Relaxed surfaces of NbB (Cmcm)

Miller indices refer to the conventional cell with roughly a = 3.3 Å, b = 8.7 Å, c = 3.2 Å. A slab's termination, or an adsorbate's site, needn't be the most stable one. Unless it was free, the lattice is the bulk crystal's, which may come from another functional.

A (111) slab (8 B and 8 Nb atoms), relaxed in r2SCAN:
16
Lattice="4.5727 0 0 -1.1903 4.5188 0 0 0 22.2578" pbc="T T F"
B 2.949 4.333 7.514
Nb 1.844 0.471 7.606
Nb -0.426 2.267 8.099
B 1.852 3.013 8.097
B 0.738 3.723 9.602
Nb 3.026 4.451 9.814
Nb 1.93 1.698 10.228
B -0.353 2.449 10.444
B 3.11 3.124 11.814
Nb 0.828 3.875 12.03
Nb -0.268 1.122 12.444
B 2.02 1.85 12.656
B 0.906 2.56 14.161
Nb 3.184 3.306 14.159
Nb 2.104 0.583 14.652
B -0.191 1.24 14.744

A (111) slab with H added as an adsorbate (24 B, 1 H and 24 Nb atoms), relaxed in r2SCAN with the first 24 atoms held:
49
Lattice="-5.763 4.5188 0 -7.955 -4.5188 0 0 0 22.2578" pbc="T T F"
B -9.579 -0.186 6.264
B -5.006 -0.186 6.264
B -0.434 -0.186 6.264
Nb -11.874 0.471 6.356
Nb -7.302 0.471 6.356
Nb -2.729 0.471 6.356
Nb -8.381 -2.251 6.849
B -10.675 -1.506 6.847
B -6.103 -1.506 6.847
Nb -9.571 2.267 6.849
Nb -4.999 2.267 6.849
B -7.293 3.013 6.847
B -11.79 -0.795 8.352
B -7.217 -0.795 8.352
B -2.644 -0.795 8.352
Nb -9.502 -0.068 8.564
Nb -4.929 -0.068 8.564
Nb -0.356 -0.068 8.564
Nb -6.025 -2.82 8.978
Nb -7.215 1.698 8.978
Nb -2.642 1.698 8.978
B -8.308 -2.07 9.194
B -3.735 -2.07 9.194
B -4.925 2.449 9.194
B -9.416 -1.396 10.566
B -4.847 -1.39 10.568
B -6.035 3.126 10.565
Nb -11.698 -0.647 10.783
Nb -7.128 -0.646 10.78
Nb -2.555 -0.649 10.783
Nb -8.219 -3.401 11.188
Nb -9.413 1.132 11.207
Nb -4.837 1.129 11.187
B -5.939 -2.67 11.401
B -7.126 1.846 11.414
B -2.548 1.842 11.399
B -7.051 -1.965 12.906
Nb -9.341 -1.231 12.911
Nb -4.781 -1.21 12.904
B -8.215 2.546 12.894
B -3.667 2.56 12.919
Nb -5.957 3.299 12.909
Nb -11.627 0.564 13.383
Nb -7.003 0.567 13.391
Nb -2.461 0.574 13.392
B -8.147 -3.287 13.486
B -9.294 1.196 13.523
B -4.748 1.218 13.49
H -10.179 1.73 14.338

A (111) slab with H added as an adsorbate (24 B, 1 H and 24 Nb atoms), relaxed in r2SCAN with the first 24 atoms held:
49
Lattice="-5.763 4.5188 0 -7.955 -4.5188 0 0 0 22.2578" pbc="T T F"
B -9.579 -0.186 6.264
B -5.006 -0.186 6.264
B -0.434 -0.186 6.264
Nb -11.874 0.471 6.356
Nb -7.302 0.471 6.356
Nb -2.729 0.471 6.356
Nb -8.381 -2.251 6.849
B -10.675 -1.506 6.847
B -6.103 -1.506 6.847
Nb -9.571 2.267 6.849
Nb -4.999 2.267 6.849
B -7.293 3.013 6.847
B -11.79 -0.795 8.352
B -7.217 -0.795 8.352
B -2.644 -0.795 8.352
Nb -9.502 -0.068 8.564
Nb -4.929 -0.068 8.564
Nb -0.356 -0.068 8.564
Nb -6.025 -2.82 8.978
Nb -7.215 1.698 8.978
Nb -2.642 1.698 8.978
B -8.308 -2.07 9.194
B -3.735 -2.07 9.194
B -4.925 2.449 9.194
B -9.418 -1.397 10.559
B -4.846 -1.394 10.565
B -6.035 3.124 10.564
Nb -11.7 -0.645 10.779
Nb -7.128 -0.649 10.786
Nb -2.557 -0.644 10.777
Nb -8.223 -3.4 11.202
Nb -9.41 1.125 11.189
Nb -4.842 1.125 11.194
B -5.929 -2.675 11.41
B -2.556 1.843 11.399
B -7.124 1.854 11.408
Nb -9.354 -1.211 12.895
Nb -4.775 -1.209 12.905
B -8.244 2.565 12.907
B -3.676 2.575 12.931
Nb -5.967 3.298 12.904
B -7.042 -1.948 12.975
Nb -11.563 0.574 13.385
Nb -7.041 0.584 13.405
Nb -2.492 0.595 13.396
B -8.157 -3.258 13.482
B -4.769 1.247 13.496
B -9.327 1.251 13.489
H -0.6 0.391 14.383
